Relaxed structures from a DFT study of these cases:
- bis(cyclopentadienyl)dimethylhafnium adsorbed on wurtzite CoO(0001) with 5.7 bridging OH per nm² (a model of cobalt's native oxide)
- the reaction O-H* + HfCp2Me2 → O-Hf(C5H5)2Me* + CH4 (HfCp2Me2 = bis(cyclopentadienyl)dimethylhafnium) on wurtzite CoO(0001) with 5.7 bridging OH per nm² (a model of cobalt's native oxide)
- the reaction HfCp2Me2 → Hf(C5H5)2Me* + Me* (HfCp2Me2 = bis(cyclopentadienyl)dimethylhafnium) on wurtzite CoO(0001) with 5.7 bridging OH per nm² (a model of cobalt's native oxide)
- the reaction O-H* + HfCp2Me2 → O-Hf(C5H5)Me2* + CpH (HfCp2Me2 = bis(cyclopentadienyl)dimethylhafnium) on wurtzite CoO(0001) with 5.7 bridging OH per nm² (a model of cobalt's native oxide)

They can include metastable forms and reference structures, such as a clean host or a free molecule. Learned potentials proposed many of the starting structures, and made any amorphous part.

A slab (C12Co48H32HfO56), relaxed in r2SCAN+rVV10 with the first 40 atoms held:
149
Lattice="12.7368 0 0 -6.3684 11.0304 0 0 0 30" pbc="T T F"
H 1.754 0.906 6
H 8.122 0.905 6.001
H 0.161 3.662 6
H 6.529 3.664 6.001
H -1.429 6.42 6.001
H 4.937 6.42 6
H -3.023 9.176 6.001
H 3.343 9.177 6.001
O 1.616 0.841 6.953
O 7.983 0.842 6.953
O 4.662 0.851 7.036
O 11.029 0.853 7.035
O 0.023 3.599 6.952
O 3.07 3.609 7.035
O 6.391 3.6 6.953
O 9.437 3.61 7.036
O -1.568 6.356 6.953
O 1.477 6.366 7.035
O 4.799 6.357 6.953
O 7.845 6.368 7.035
O -3.161 9.113 6.953
O -0.115 9.124 7.035
O 3.206 9.114 6.953
O 6.253 9.125 7.036
Co -0.131 1.685 7.573
Co 6.237 1.686 7.574
Co -1.722 4.443 7.574
Co 4.645 4.444 7.575
Co -3.314 7.199 7.574
Co 3.053 7.201 7.575
Co -4.906 9.958 7.574
Co 1.461 9.959 7.574
Co 3.227 1.888 7.74
Co 9.595 1.89 7.74
Co 1.635 4.645 7.739
Co 8.002 4.647 7.74
Co 0.044 7.403 7.741
Co 6.411 7.405 7.74
Co -1.549 10.16 7.74
Co 4.818 10.162 7.739
O 6.352 1.783 9.513
O -0.044 1.857 9.544
O -1.651 4.631 9.524
O 4.785 4.553 9.5
O 3.16 7.29 9.515
O -3.266 7.416 9.516
O 1.562 10.061 9.51
O -4.865 10.164 9.514
O 3.229 1.795 9.716
O 9.559 1.921 9.704
O 1.6 4.561 9.696
O 7.966 4.669 9.705
O 0.053 7.313 9.701
O 6.369 7.408 9.687
O -1.556 10.059 9.697
O 4.716 10.195 9.684
Co 7.962 0.876 10.123
Co 6.372 3.628 10.141
Co 4.769 6.395 10.138
Co -1.668 6.49 10.126
Co 3.15 9.134 10.149
Co 1.538 0.939 10.228
Co -0.078 3.701 10.192
Co -3.279 9.255 10.175
Co 3.23 3.671 10.305
Co 6.312 9.269 10.321
Co 4.832 0.865 10.369
Co 11.131 0.993 10.401
Co 9.548 3.763 10.409
Co 1.639 6.397 10.391
Co 7.952 6.517 10.399
Co 0.039 9.157 10.376
O 8.063 0.684 12.024
O 6.439 3.427 12.045
O 4.858 6.206 12.036
O -1.759 6.576 12.039
O 3.202 8.92 12.049
O -0.132 3.727 12.14
O -3.362 9.396 12.085
O 1.579 0.959 12.186
O 3.283 3.67 12.277
O 6.201 9.312 12.265
O 4.917 0.767 12.373
O 11.103 1.043 12.403
O 9.507 3.834 12.41
O 1.707 6.315 12.389
O 7.908 6.583 12.396
O 0.105 9.089 12.366
Co 3.257 1.771 12.703
Co 6.584 1.676 12.836
Co 0.042 1.918 12.839
Co 4.973 4.471 12.845
Co -0.015 7.199 12.827
Co 9.392 1.905 12.877
Co 1.581 4.424 12.855
Co 7.778 4.668 12.879
Co -1.596 4.821 12.861
Co 3.385 7.193 12.879
Co 6.195 7.443 12.865
Co -3.225 7.596 12.855
Co -1.632 9.918 12.892
Co 1.762 9.972 12.855
Co 4.554 10.148 12.87
Co -4.918 10.184 13.002
O -0.612 5.934 14.212
O -2.157 8.558 14.213
O 7.946 1.974 14.256
O 6.343 4.739 14.266
O 4.781 7.492 14.263
O 3.132 10.269 14.259
O 1.106 3.072 14.418
O 3.41 1.921 14.675
H -1.54 8.03 14.734
H 0.233 3.371 14.754
H 6.206 5.514 14.824
H 2.988 11.023 14.843
H 4.234 1.504 14.938
H 7.819 2.722 14.85
H -0.07 5.583 14.926
H 4.67 8.218 14.886
H 10.322 3.313 14.953
C -4.984 9.994 14.984
H 2.288 5.278 15.299
H 7.561 8.953 15.278
H 11.341 0.861 15.385
H -4.012 10.265 15.412
H -5.759 10.613 15.449
C -1.632 3.055 15.658
C 11.619 1.773 15.898
H 3.837 4.902 16.044
Hf 2.214 2.6 16.198
C 2.754 4.774 16.158
C -1 3.958 16.544
H 4.459 0.324 16.646
H -1.209 5.015 16.625
C -0.157 1.864 16.933
H 5.258 2.861 17.109
H 2.463 5.336 17.051
C 3.961 1.055 17.268
C -0.102 3.237 17.342
H 0.21 1.014 17.488
C 4.383 2.379 17.521
C 2.748 0.838 17.948
H -4.192 10.953 17.933
H 0.404 3.64 18.208
C 3.443 2.972 18.396
C 2.437 2.022 18.662
H 3.489 3.978 18.782
H 1.58 2.16 19.302
